Relaxed structures from a DFT study of an adatom of O on free-standing monolayer 2H-WSe2

They can include metastable forms and reference structures, such as a clean host or a free molecule. Learned potentials proposed many of the starting structures, and made any amorphous part.

A slab (OSe72W36, charge +2), relaxed in r2SCAN+rVV10:
109
Lattice="19.7951 0 0 -9.8975 17.143 0 0 0 19" pbc="T T F"
Se 0.001 1.93 7.088
Se 3.304 1.913 7.115
Se 6.605 1.904 7.118
Se 9.892 1.905 7.118
Se 13.193 1.912 7.115
Se 16.495 1.929 7.088
Se -1.649 4.775 7.118
Se 1.657 4.767 7.117
Se 4.947 4.764 7.119
Se 8.249 4.768 7.118
Se 11.55 4.763 7.119
Se 14.839 4.768 7.117
Se -3.295 7.62 7.12
Se -0.003 7.621 7.12
Se 3.299 7.625 7.118
Se 6.601 7.615 7.118
Se 9.895 7.616 7.119
Se 13.199 7.625 7.118
Se -4.95 10.474 7.119
Se -1.649 10.481 7.12
Se 1.651 10.473 7.119
Se 4.942 10.468 7.115
Se 8.249 10.475 7.117
Se 11.554 10.467 7.115
Se -6.592 13.333 7.117
Se -3.292 13.33 7.118
Se -0.006 13.331 7.118
Se 3.294 13.334 7.118
Se 6.584 13.312 7.084
Se 9.912 13.313 7.084
Se -8.218 16.179 7.084
Se -4.944 16.19 7.116
Se -1.649 16.194 7.117
Se 1.645 16.189 7.116
Se 4.919 16.18 7.084
Se 8.249 16.196 7.142
W 0.074 0.033 8.749
W 16.423 0.031 8.749
W 8.247 14.218 8.748
W 3.297 0.002 8.777
W 9.9 -0.001 8.786
W 13.199 0.002 8.777
W -1.65 2.861 8.776
W 1.639 2.856 8.778
W 4.956 2.857 8.784
W 8.248 2.867 8.787
W 11.541 2.856 8.785
W 14.858 2.857 8.778
W 0.008 5.714 8.786
W 3.3 5.724 8.787
W 6.596 5.711 8.787
W 9.901 5.712 8.788
W 13.195 5.724 8.787
W 16.49 5.713 8.786
W -4.944 8.57 8.788
W -1.65 8.58 8.789
W 1.646 8.569 8.788
W 4.953 8.567 8.787
W 8.248 8.574 8.785
W 11.545 8.566 8.787
W -6.599 11.43 8.784
W -3.302 11.426 8.788
W 0.005 11.427 8.788
W 3.299 11.43 8.784
W 6.588 11.431 8.777
W 9.909 11.432 8.777
W -4.939 14.285 8.784
W -1.65 14.294 8.787
W 1.641 14.283 8.784
W 4.963 14.288 8.771
W 11.536 14.287 8.771
W -3.3 17.141 8.786
Se 8.25 16.204 10.274
Se -0.003 1.902 10.45
Se 3.298 1.908 10.445
Se 13.199 1.908 10.446
Se 16.499 1.902 10.45
Se -1.649 4.763 10.448
Se 8.249 10.483 10.444
Se -6.603 13.341 10.443
Se 3.306 13.341 10.443
Se 6.603 13.332 10.449
Se 9.893 13.333 10.448
Se -8.244 16.187 10.45
Se -4.954 16.191 10.449
Se 1.655 16.19 10.45
Se 4.945 16.188 10.45
Se 6.602 1.904 10.454
Se 9.894 1.904 10.454
Se 1.654 4.758 10.452
Se 4.945 4.761 10.454
Se 8.249 4.767 10.457
Se 11.551 4.76 10.455
Se 14.842 4.759 10.452
Se -3.295 7.617 10.456
Se -0.003 7.618 10.456
Se 3.3 7.624 10.457
Se 6.602 7.617 10.455
Se 9.894 7.618 10.455
Se 13.198 7.624 10.458
Se -4.953 10.477 10.455
Se -1.649 10.482 10.457
Se 1.654 10.476 10.455
Se 4.948 10.475 10.452
Se 11.549 10.474 10.452
Se -3.296 13.332 10.455
Se -0.003 13.333 10.456
Se -1.649 16.195 10.457
O 8.254 16.223 11.916

A slab (OSe72W36, charge +2, net moment 2 μB), relaxed in r2SCAN+rVV10:
109
Lattice="19.7951 0 0 -9.8975 17.143 0 0 0 19" pbc="T T F"
Se 0.007 1.931 7.086
Se 3.305 1.907 7.118
Se 6.602 1.905 7.121
Se 9.895 1.905 7.122
Se 13.193 1.907 7.118
Se 16.491 1.931 7.086
Se -1.649 4.77 7.12
Se 1.655 4.768 7.118
Se 4.951 4.764 7.121
Se 8.249 4.762 7.12
Se 11.546 4.764 7.122
Se 14.843 4.768 7.118
Se -3.299 7.622 7.122
Se 0.001 7.622 7.122
Se 3.299 7.62 7.12
Se 6.598 7.616 7.122
Se 9.899 7.616 7.122
Se 13.199 7.62 7.12
Se -4.945 10.474 7.122
Se -1.649 10.476 7.122
Se 1.648 10.474 7.122
Se 4.946 10.469 7.119
Se 8.249 10.471 7.118
Se 11.552 10.469 7.119
Se -6.591 13.329 7.12
Se -3.295 13.331 7.122
Se -0.002 13.331 7.122
Se 3.293 13.329 7.12
Se 6.579 13.315 7.086
Se 9.919 13.315 7.086
Se -8.221 16.182 7.086
Se -4.94 16.191 7.118
Se -1.649 16.189 7.12
Se 1.642 16.191 7.118
Se 4.923 16.182 7.086
Se 8.249 16.19 7.145
W 0.069 0.039 8.749
W 16.429 0.039 8.75
W 8.249 14.208 8.75
W 6.603 -0.001 8.789
W 9.894 -0.001 8.789
W 18.146 2.849 8.774
W 1.644 2.858 8.779
W 4.952 2.858 8.787
W 8.249 2.86 8.79
W 11.545 2.858 8.787
W 14.854 2.858 8.779
W -3.302 5.717 8.787
W 0.004 5.717 8.787
W 3.301 5.718 8.789
W 6.602 5.712 8.79
W 9.896 5.712 8.79
W 13.196 5.718 8.789
W -4.949 8.571 8.791
W -1.649 8.573 8.791
W 1.652 8.57 8.791
W 4.947 8.568 8.789
W 8.249 8.569 8.787
W 11.551 8.568 8.79
W -6.597 11.424 8.787
W -3.297 11.427 8.791
W -0.001 11.427 8.791
W 3.3 11.424 8.787
W 6.594 11.434 8.78
W 9.903 11.434 8.779
W -4.944 14.287 8.787
W -1.649 14.287 8.791
W 1.647 14.287 8.787
W 4.956 14.289 8.774
W 11.542 14.289 8.774
W -6.6 17.136 8.779
W 3.302 17.136 8.779
Se 8.249 16.19 10.272
Se 3.298 1.903 10.446
Se 13.2 1.903 10.447
Se -1.649 4.756 10.447
Se 8.249 10.479 10.447
Se -6.603 13.336 10.447
Se 3.305 13.336 10.447
Se 0 1.904 10.451
Se 6.599 1.905 10.457
Se 9.898 1.905 10.457
Se 16.497 1.904 10.451
Se 1.651 4.759 10.453
Se 4.95 4.761 10.457
Se 8.249 4.762 10.461
Se 11.548 4.761 10.457
Se 14.846 4.759 10.453
Se -3.298 7.618 10.458
Se 0.001 7.618 10.458
Se 3.3 7.619 10.46
Se 6.599 7.619 10.457
Se 9.898 7.619 10.457
Se 13.198 7.619 10.46
Se -4.949 10.476 10.458
Se -1.649 10.476 10.461
Se 1.651 10.476 10.458
Se 4.952 10.476 10.454
Se 11.545 10.476 10.453
Se -3.299 13.334 10.458
Se 0.002 13.334 10.458
Se 6.599 13.335 10.452
Se 9.898 13.334 10.451
Se -8.248 16.19 10.451
Se -4.95 16.192 10.453
Se -1.649 16.19 10.46
Se 1.652 16.192 10.454
Se 4.951 16.19 10.451
O 8.248 16.189 11.914

A slab (OSe72W36, charge +1, net moment 1 μB), relaxed in r2SCAN+rVV10:
109
Lattice="19.7951 0 0 -9.8975 17.143 0 0 0 19" pbc="T T F"
Se 0.003 1.93 7.084
Se 3.303 1.909 7.112
Se 6.602 1.904 7.114
Se 9.894 1.906 7.114
Se 13.194 1.909 7.112
Se 16.492 1.928 7.084
Se -1.649 4.772 7.113
Se 1.654 4.768 7.111
Se 4.948 4.764 7.114
Se 8.249 4.764 7.115
Se 11.547 4.763 7.114
Se 14.841 4.769 7.111
Se -3.298 7.621 7.115
Se -0.002 7.622 7.115
Se 3.299 7.622 7.115
Se 6.599 7.616 7.114
Se 9.896 7.617 7.114
Se 13.199 7.622 7.115
Se -4.948 10.475 7.115
Se -1.649 10.478 7.117
Se 1.649 10.473 7.115
Se 4.943 10.469 7.111
Se 8.249 10.474 7.113
Se 11.553 10.468 7.111
Se -6.592 13.331 7.113
Se -3.295 13.33 7.114
Se -0.005 13.332 7.114
Se 3.294 13.332 7.114
Se 6.581 13.314 7.082
Se 9.914 13.315 7.083
Se -8.221 16.181 7.082
Se -4.943 16.19 7.111
Se -1.649 16.192 7.115
Se 1.643 16.189 7.111
Se 4.922 16.183 7.082
Se 8.249 16.193 7.138
W 0.066 0.034 8.746
W 16.431 0.032 8.746
W 8.246 14.218 8.746
W 6.599 -0.001 8.781
W 9.898 0 8.781
W -1.65 2.856 8.769
W 1.642 2.859 8.772
W 4.953 2.858 8.779
W 8.247 2.861 8.781
W 11.543 2.856 8.779
W 14.856 2.861 8.773
W 0.006 5.716 8.779
W 3.3 5.719 8.781
W 6.598 5.712 8.782
W 9.9 5.714 8.782
W 13.195 5.719 8.781
W 16.491 5.714 8.78
W -4.946 8.571 8.783
W -1.65 8.575 8.783
W 1.648 8.57 8.783
W 4.951 8.569 8.781
W 8.247 8.571 8.779
W 11.546 8.568 8.781
W -6.599 11.427 8.779
W -3.3 11.427 8.783
W 0.003 11.428 8.783
W 3.298 11.426 8.779
W 6.589 11.431 8.772
W 9.908 11.432 8.773
W -4.942 14.287 8.779
W -1.65 14.288 8.782
W 1.643 14.285 8.779
W 4.959 14.29 8.766
W 11.54 14.287 8.767
W -6.599 17.139 8.772
W 3.299 17.139 8.772
Se 8.25 16.196 10.273
Se -0.002 1.905 10.443
Se 3.298 1.905 10.438
Se 6.599 1.904 10.447
Se 9.896 1.905 10.447
Se 13.2 1.905 10.438
Se 16.497 1.903 10.442
Se -1.649 4.76 10.439
Se 1.652 4.759 10.445
Se 4.947 4.761 10.447
Se 8.249 4.764 10.449
Se 11.549 4.76 10.448
Se 14.844 4.761 10.446
Se -3.298 7.617 10.449
Se -0.002 7.618 10.449
Se 3.3 7.621 10.449
Se 6.6 7.618 10.448
Se 9.895 7.619 10.448
Se 13.198 7.621 10.449
Se -4.951 10.477 10.449
Se -1.649 10.479 10.45
Se 1.652 10.476 10.449
Se 4.948 10.476 10.445
Se 8.249 10.482 10.437
Se 11.547 10.475 10.446
Se -6.602 13.338 10.437
Se -3.298 13.333 10.449
Se -0.001 13.334 10.449
Se 3.306 13.339 10.436
Se 6.6 13.332 10.442
Se 9.895 13.333 10.442
Se -8.246 16.188 10.443
Se -4.951 16.192 10.444
Se -1.649 16.193 10.448
Se 1.652 16.19 10.444
Se 4.946 16.189 10.443
O 8.252 16.204 11.918

A slab (OSe72W36), relaxed in r2SCAN+rVV10:
109
Lattice="19.7951 0 0 -9.8975 17.143 0 0 0 19" pbc="T T F"
Se 0.006 1.929 7.079
Se 3.302 1.906 7.107
Se 6.6 1.905 7.107
Se 9.896 1.905 7.108
Se 13.195 1.906 7.108
Se 16.49 1.929 7.08
Se -1.649 4.768 7.108
Se 1.653 4.769 7.104
Se 4.95 4.763 7.107
Se 8.248 4.762 7.11
Se 11.546 4.763 7.108
Se 14.843 4.769 7.105
Se -3.299 7.622 7.108
Se 0 7.622 7.108
Se 3.299 7.619 7.11
Se 6.599 7.617 7.108
Se 9.898 7.617 7.108
Se 13.198 7.619 7.11
Se -4.946 10.475 7.108
Se -1.649 10.476 7.111
Se 1.648 10.475 7.108
Se 4.945 10.47 7.105
Se 8.248 10.474 7.108
Se 11.552 10.47 7.105
Se -6.593 13.33 7.108
Se -3.297 13.331 7.108
Se -0.002 13.331 7.108
Se 3.294 13.33 7.108
Se 6.581 13.317 7.08
Se 9.916 13.317 7.08
Se -8.224 16.183 7.079
Se -4.941 16.189 7.104
Se -1.649 16.189 7.11
Se 1.642 16.189 7.105
Se 4.925 16.183 7.08
Se 8.248 16.191 7.133
W 0.059 0.034 8.742
W 16.438 0.034 8.743
W 8.249 14.219 8.743
W 6.599 0.001 8.773
W 9.897 0.001 8.773
W 1.643 2.863 8.765
W 4.951 2.858 8.771
W 8.248 2.856 8.774
W 11.545 2.858 8.772
W 14.853 2.863 8.766
W 18.146 2.851 8.761
W -3.303 5.717 8.772
W 0.004 5.717 8.772
W 3.301 5.714 8.773
W 6.598 5.714 8.774
W 9.898 5.714 8.774
W 13.196 5.714 8.774
W -4.947 8.572 8.775
W -1.649 8.571 8.775
W 1.649 8.572 8.775
W 4.95 8.57 8.774
W 8.248 8.569 8.772
W 11.547 8.57 8.774
W -6.597 11.424 8.772
W -3.299 11.429 8.775
W 0.001 11.429 8.775
W 3.299 11.424 8.772
W 6.59 11.431 8.766
W 9.907 11.431 8.766
W -4.944 14.287 8.771
W -1.649 14.284 8.775
W 1.645 14.287 8.772
W 4.954 14.289 8.761
W 11.542 14.289 8.761
W -6.596 17.134 8.765
W 3.297 17.134 8.766
Se 8.249 16.192 10.273
Se 0.001 1.906 10.434
Se 3.296 1.903 10.428
Se 6.598 1.905 10.439
Se 9.898 1.905 10.439
Se 13.2 1.903 10.429
Se 16.496 1.906 10.434
Se -1.649 4.757 10.429
Se 1.65 4.761 10.437
Se 4.949 4.761 10.439
Se 8.248 4.762 10.438
Se 11.547 4.761 10.439
Se 14.846 4.762 10.437
Se -3.299 7.618 10.441
Se 0 7.618 10.44
Se 3.3 7.618 10.439
Se 6.599 7.619 10.439
Se 9.897 7.619 10.439
Se 13.197 7.619 10.439
Se -4.949 10.477 10.44
Se -1.649 10.476 10.44
Se 1.651 10.476 10.44
Se 4.949 10.475 10.438
Se 8.248 10.48 10.429
Se 11.547 10.476 10.438
Se -6.602 13.336 10.429
Se -3.3 13.334 10.44
Se 0.001 13.333 10.44
Se 3.304 13.336 10.429
Se 6.598 13.332 10.435
Se 9.899 13.333 10.434
Se -8.246 16.19 10.434
Se -4.949 16.191 10.437
Se -1.65 16.191 10.439
Se 1.649 16.191 10.438
Se 4.948 16.19 10.434
O 8.252 16.193 11.921

A slab (OSe72W36), relaxed in HSE06:
109
Lattice="19.7233 0 0 -9.8616 17.0809 0 0 0 19" pbc="T T F"
Se 0.006 1.921 7.085
Se 3.29 1.899 7.111
Se 6.576 1.898 7.111
Se 9.86 1.898 7.111
Se 13.147 1.899 7.11
Se 16.431 1.921 7.085
Se 4.932 4.746 7.111
Se 8.218 4.745 7.113
Se 11.504 4.746 7.111
Se -1.643 4.751 7.111
Se 1.647 4.752 7.107
Se 14.79 4.752 7.107
Se -3.287 7.595 7.112
Se 0 7.595 7.112
Se 3.286 7.592 7.113
Se 6.574 7.59 7.111
Se 9.862 7.59 7.111
Se 13.15 7.592 7.113
Se -4.928 10.437 7.112
Se -1.643 10.438 7.115
Se 1.641 10.437 7.112
Se 4.926 10.432 7.107
Se 8.218 10.436 7.11
Se 11.511 10.432 7.107
Se -6.569 13.282 7.111
Se -3.285 13.284 7.112
Se -0.002 13.283 7.112
Se 3.282 13.282 7.111
Se 6.558 13.269 7.084
Se 9.879 13.269 7.084
Se -8.195 16.126 7.084
Se -4.922 16.131 7.107
Se -1.643 16.131 7.113
Se 1.636 16.131 7.107
Se 4.908 16.126 7.084
Se 8.218 16.132 7.139
W 0.056 0.032 8.746
W 16.381 0.032 8.746
W 8.218 14.17 8.745
W 6.575 0.001 8.773
W 9.861 0.001 8.773
W 4.933 2.848 8.771
W 8.218 2.846 8.774
W 11.503 2.848 8.771
W 18.08 2.841 8.761
W 1.638 2.854 8.765
W 14.799 2.854 8.765
W -3.29 5.697 8.771
W 0.004 5.697 8.771
W 3.289 5.694 8.773
W 6.574 5.694 8.773
W 9.863 5.694 8.773
W 13.148 5.694 8.773
W -4.929 8.541 8.775
W -1.643 8.54 8.775
W 1.643 8.541 8.775
W 4.932 8.54 8.773
W 8.218 8.538 8.771
W 11.505 8.54 8.773
W -6.573 11.383 8.771
W -3.287 11.388 8.775
W 0.001 11.388 8.775
W 3.287 11.383 8.771
W 6.566 11.389 8.765
W 9.871 11.389 8.765
W -4.926 14.236 8.771
W -1.643 14.233 8.775
W 1.64 14.236 8.771
W 4.936 14.237 8.761
W 11.501 14.237 8.761
W -6.571 17.072 8.765
W 3.285 17.072 8.765
Se 8.218 16.132 10.276
Se 0.002 1.902 10.431
Se 3.285 1.896 10.425
Se 6.574 1.898 10.435
Se 9.863 1.898 10.435
Se 13.152 1.896 10.425
Se 16.435 1.902 10.431
Se -1.643 4.74 10.426
Se 1.645 4.745 10.433
Se 4.931 4.744 10.435
Se 8.218 4.745 10.434
Se 11.505 4.744 10.435
Se 14.792 4.745 10.433
Se -3.287 7.591 10.437
Se 0 7.591 10.437
Se 3.288 7.591 10.435
Se 6.576 7.592 10.435
Se 9.861 7.592 10.435
Se 13.149 7.591 10.435
Se -4.931 10.439 10.437
Se -1.643 10.438 10.436
Se 1.645 10.439 10.437
Se 4.931 10.438 10.433
Se 8.218 10.442 10.424
Se 11.505 10.438 10.433
Se -6.579 13.288 10.425
Se -3.288 13.286 10.437
Se 0.001 13.286 10.437
Se 3.292 13.288 10.425
Se 6.573 13.282 10.43
Se 9.864 13.282 10.43
Se -8.214 16.132 10.431
Se -4.93 16.132 10.433
Se -1.643 16.133 10.435
Se 1.643 16.132 10.433
Se 4.927 16.132 10.431
O 8.216 16.13 11.916

A slab (OSe72W36, charge -1, net moment 1 μB), relaxed in r2SCAN+rVV10:
109
Lattice="19.7951 0 0 -9.8975 17.143 0 0 0 19" pbc="T T F"
Se 0.008 1.931 7.08
Se 3.303 1.907 7.11
Se 6.603 1.905 7.107
Se 9.901 1.905 7.107
Se 13.199 1.905 7.109
Se 16.496 1.928 7.082
Se -1.647 4.768 7.11
Se 1.656 4.769 7.107
Se 4.953 4.763 7.109
Se 8.252 4.762 7.111
Se 11.55 4.761 7.108
Se 14.848 4.768 7.107
Se -3.296 7.621 7.107
Se 0.003 7.622 7.108
Se 3.301 7.62 7.107
Se 6.601 7.618 7.109
Se 9.902 7.618 7.107
Se 13.201 7.619 7.11
Se -4.943 10.475 7.11
Se -1.646 10.476 7.112
Se 1.65 10.474 7.108
Se 4.948 10.47 7.107
Se 8.25 10.474 7.11
Se 11.554 10.469 7.109
Se -6.591 13.331 7.108
Se -3.294 13.332 7.11
Se 0.001 13.332 7.107
Se 3.297 13.331 7.11
Se 6.582 13.316 7.081
Se 9.918 13.318 7.087
Se -8.222 16.183 7.086
Se -4.938 16.19 7.108
Se -1.646 16.19 7.11
Se 1.647 16.188 7.107
Se 4.931 16.182 7.082
Se 8.254 16.19 7.152
W 0.07 0.047 8.749
W 16.434 0.038 8.747
W 8.244 14.206 8.749
W 6.605 0.003 8.771
W 9.9 0.002 8.771
W -1.644 2.851 8.762
W 1.644 2.863 8.766
W 4.955 2.857 8.77
W 8.251 2.853 8.771
W 11.55 2.857 8.77
W 14.857 2.861 8.766
W -3.297 5.72 8.77
W 0.006 5.719 8.77
W 3.304 5.719 8.771
W 6.601 5.715 8.771
W 9.904 5.716 8.772
W 13.198 5.714 8.772
W -4.942 8.57 8.773
W -1.648 8.569 8.773
W 1.654 8.571 8.772
W 4.948 8.568 8.771
W 8.253 8.569 8.77
W 11.549 8.567 8.772
W -6.592 11.428 8.771
W -3.296 11.429 8.773
W 0.005 11.431 8.773
W 3.3 11.424 8.77
W 6.592 11.433 8.766
W 9.907 11.431 8.767
W -8.246 14.287 8.763
W -4.943 14.284 8.771
W -1.643 14.284 8.772
W 1.647 14.284 8.77
W 4.958 14.287 8.762
W -6.594 17.137 8.766
W 3.303 17.135 8.765
Se 8.254 16.19 10.267
Se 0.004 1.913 10.439
Se 3.3 1.905 10.426
Se 6.602 1.905 10.435
Se 9.903 1.905 10.434
Se 13.203 1.903 10.426
Se 16.5 1.908 10.435
Se -1.646 4.759 10.426
Se 1.654 4.763 10.433
Se 4.952 4.761 10.433
Se 8.252 4.761 10.432
Se 11.551 4.76 10.435
Se 14.85 4.762 10.432
Se -3.295 7.619 10.438
Se 0.004 7.62 10.435
Se 3.301 7.619 10.436
Se 6.602 7.619 10.433
Se 9.901 7.618 10.436
Se 13.2 7.618 10.435
Se -4.945 10.476 10.435
Se -1.646 10.476 10.434
Se 1.652 10.475 10.435
Se 4.951 10.474 10.433
Se 8.249 10.478 10.426
Se 11.551 10.474 10.432
Se -6.598 13.335 10.429
Se -3.295 13.333 10.435
Se 0.004 13.333 10.437
Se 3.305 13.335 10.426
Se 6.595 13.328 10.438
Se 9.905 13.33 10.434
Se -8.24 16.189 10.434
Se -4.943 16.191 10.432
Se -1.646 16.191 10.434
Se 1.653 16.189 10.432
Se 4.949 16.188 10.435
O 8.247 16.195 11.92

A slab (OSe72W36, charge -1, net moment 1 μB), relaxed in r2SCAN+rVV10:
109
Lattice="19.7951 0 0 -9.8975 17.143 0 0 0 19" pbc="T T F"
Se 0.005 1.926 7.082
Se 3.302 1.903 7.11
Se 6.599 1.904 7.108
Se 9.897 1.903 7.108
Se 13.196 1.905 7.11
Se 16.492 1.928 7.083
Se -1.648 4.766 7.11
Se 1.653 4.767 7.108
Se 4.95 4.76 7.108
Se 8.249 4.76 7.112
Se 11.547 4.762 7.109
Se 14.844 4.767 7.108
Se -3.298 7.621 7.11
Se 0.001 7.62 7.108
Se 3.3 7.618 7.111
Se 6.599 7.616 7.108
Se 9.899 7.617 7.109
Se 13.199 7.618 7.109
Se -4.945 10.473 7.109
Se -1.648 10.474 7.113
Se 1.648 10.473 7.109
Se 4.945 10.469 7.108
Se 8.251 10.473 7.11
Se 11.553 10.469 7.107
Se -6.592 13.329 7.11
Se -3.296 13.33 7.108
Se -0.002 13.33 7.11
Se 3.296 13.329 7.109
Se 6.582 13.317 7.084
Se 9.919 13.314 7.08
Se -8.223 16.18 7.081
Se -4.941 16.187 7.107
Se -1.649 16.188 7.11
Se 1.643 16.189 7.108
Se 4.927 16.182 7.085
Se 8.25 16.188 7.15
W 0.07 0.035 8.747
W 16.433 0.039 8.748
W 8.255 14.205 8.747
W 6.602 0 8.772
W 9.895 0 8.772
W 1.643 2.859 8.766
W 4.951 2.857 8.771
W 8.248 2.853 8.772
W 11.545 2.856 8.771
W 14.854 2.861 8.766
W 18.146 2.85 8.762
W -3.3 5.717 8.771
W 0.002 5.718 8.771
W 3.304 5.713 8.772
W 6.597 5.714 8.772
W 9.9 5.714 8.772
W 13.196 5.717 8.772
W -4.948 8.571 8.773
W -1.648 8.568 8.773
W 1.648 8.57 8.773
W 4.951 8.566 8.772
W 8.248 8.568 8.77
W 11.55 8.566 8.772
W -6.594 11.423 8.771
W -3.299 11.428 8.773
W 0.003 11.428 8.774
W 3.297 11.425 8.771
W 6.594 11.431 8.766
W 9.908 11.431 8.766
W -4.942 14.283 8.771
W -1.65 14.283 8.773
W 1.648 14.283 8.771
W 4.953 14.286 8.762
W 11.542 14.287 8.762
W -6.598 17.132 8.766
W 3.299 17.135 8.766
Se 8.25 16.187 10.267
Se 0.001 1.907 10.435
Se 3.298 1.901 10.426
Se 6.598 1.904 10.435
Se 9.898 1.903 10.435
Se 13.2 1.903 10.427
Se 16.496 1.909 10.435
Se -1.648 4.757 10.427
Se 1.651 4.761 10.432
Se 4.95 4.759 10.435
Se 8.249 4.76 10.433
Se 11.548 4.76 10.434
Se 14.846 4.762 10.433
Se -3.298 7.618 10.436
Se 0.001 7.617 10.437
Se 3.301 7.617 10.435
Se 6.6 7.618 10.436
Se 9.898 7.618 10.434
Se 13.198 7.618 10.437
Se -4.947 10.474 10.437
Se -1.648 10.474 10.435
Se 1.651 10.475 10.437
Se 4.95 10.473 10.432
Se 8.251 10.477 10.426
Se 11.549 10.474 10.433
Se -6.6 13.334 10.426
Se -3.298 13.332 10.437
Se 0.001 13.332 10.436
Se 3.304 13.333 10.428
Se 6.597 13.33 10.434
Se 9.904 13.327 10.437
Se -8.243 16.186 10.437
Se -4.947 16.188 10.433
Se -1.649 16.189 10.436
Se 1.649 16.19 10.432
Se 4.946 16.187 10.434
O 8.257 16.186 11.92

A slab (OSe72W36, charge -2), relaxed in r2SCAN+rVV10:
109
Lattice="19.7951 0 0 -9.8975 17.143 0 0 0 19" pbc="T T F"
Se 0.001 1.934 7.127
Se 3.302 1.899 7.147
Se 13.194 1.899 7.147
Se 16.495 1.933 7.129
Se -1.649 4.77 7.127
Se 1.659 4.766 7.142
Se 4.948 4.757 7.134
Se 11.548 4.757 7.134
Se 14.838 4.766 7.143
Se 3.301 7.619 7.147
Se 6.6 7.62 7.145
Se 9.897 7.62 7.144
Se 13.196 7.619 7.146
Se -4.947 10.471 7.133
Se 1.649 10.471 7.133
Se 4.943 10.474 7.141
Se 8.249 10.477 7.138
Se 11.554 10.473 7.141
Se -6.591 13.327 7.145
Se -3.295 13.33 7.145
Se -0.004 13.33 7.144
Se 3.293 13.327 7.145
Se 6.581 13.325 7.123
Se 9.917 13.324 7.122
Se -8.203 16.162 7.077
Se -4.944 16.188 7.144
Se -1.649 16.181 7.13
Se 1.644 16.187 7.143
Se 4.905 16.164 7.079
Se 6.597 1.896 7.151
Se 9.9 1.896 7.151
Se 8.249 4.765 7.154
Se -3.303 7.615 7.153
Se 0.004 7.615 7.153
Se -1.649 10.478 7.153
Se 8.251 16.239 7.228
W 0.167 0.033 8.789
W 16.335 0.031 8.788
W -1.649 2.886 8.8
W 1.642 2.865 8.803
W 4.945 2.865 8.805
W 8.248 2.853 8.807
W 11.551 2.865 8.805
W 14.853 2.865 8.803
W -3.29 5.699 8.806
W -0.007 5.699 8.806
W 3.317 5.71 8.807
W 6.579 5.713 8.807
W 9.918 5.715 8.807
W 13.18 5.71 8.807
W -4.955 8.583 8.808
W -1.649 8.57 8.808
W 1.656 8.583 8.808
W 4.953 8.573 8.807
W 8.249 8.578 8.805
W 11.544 8.572 8.807
W -6.584 11.417 8.805
W -3.317 11.424 8.808
W 0.019 11.425 8.808
W 3.285 11.417 8.805
W 6.597 11.429 8.8
W 9.901 11.428 8.8
W 8.249 14.224 8.779
W -8.242 14.305 8.796
W -4.942 14.284 8.805
W -1.649 14.293 8.807
W 1.643 14.285 8.805
W 4.944 14.306 8.796
W -6.619 17.109 8.801
W -3.282 17.121 8.806
W -0.015 17.12 8.806
W 3.317 17.109 8.801
Se 8.25 16.243 10.265
Se -0.003 1.919 10.469
Se 3.299 1.896 10.459
Se 6.595 1.896 10.461
Se 9.901 1.896 10.461
Se 13.197 1.896 10.459
Se 16.499 1.918 10.467
Se -1.649 4.763 10.482
Se 1.657 4.762 10.47
Se 4.948 4.756 10.48
Se 8.249 4.765 10.46
Se 11.549 4.756 10.48
Se 14.84 4.762 10.469
Se -3.303 7.613 10.463
Se 0.004 7.613 10.463
Se 3.302 7.619 10.468
Se 6.601 7.622 10.468
Se 9.896 7.622 10.469
Se 13.195 7.619 10.469
Se -4.95 10.473 10.482
Se -1.649 10.478 10.463
Se 1.651 10.473 10.482
Se 4.948 10.48 10.468
Se 8.249 10.483 10.466
Se 11.549 10.479 10.468
Se -6.599 13.332 10.46
Se -3.297 13.331 10.47
Se -0.001 13.331 10.47
Se 3.301 13.332 10.46
Se 6.598 13.34 10.461
Se 9.9 13.34 10.461
Se -8.219 16.167 10.513
Se -4.949 16.189 10.465
Se -1.649 16.182 10.484
Se 1.65 16.188 10.467
Se 4.921 16.169 10.511
O 8.248 16.211 11.923
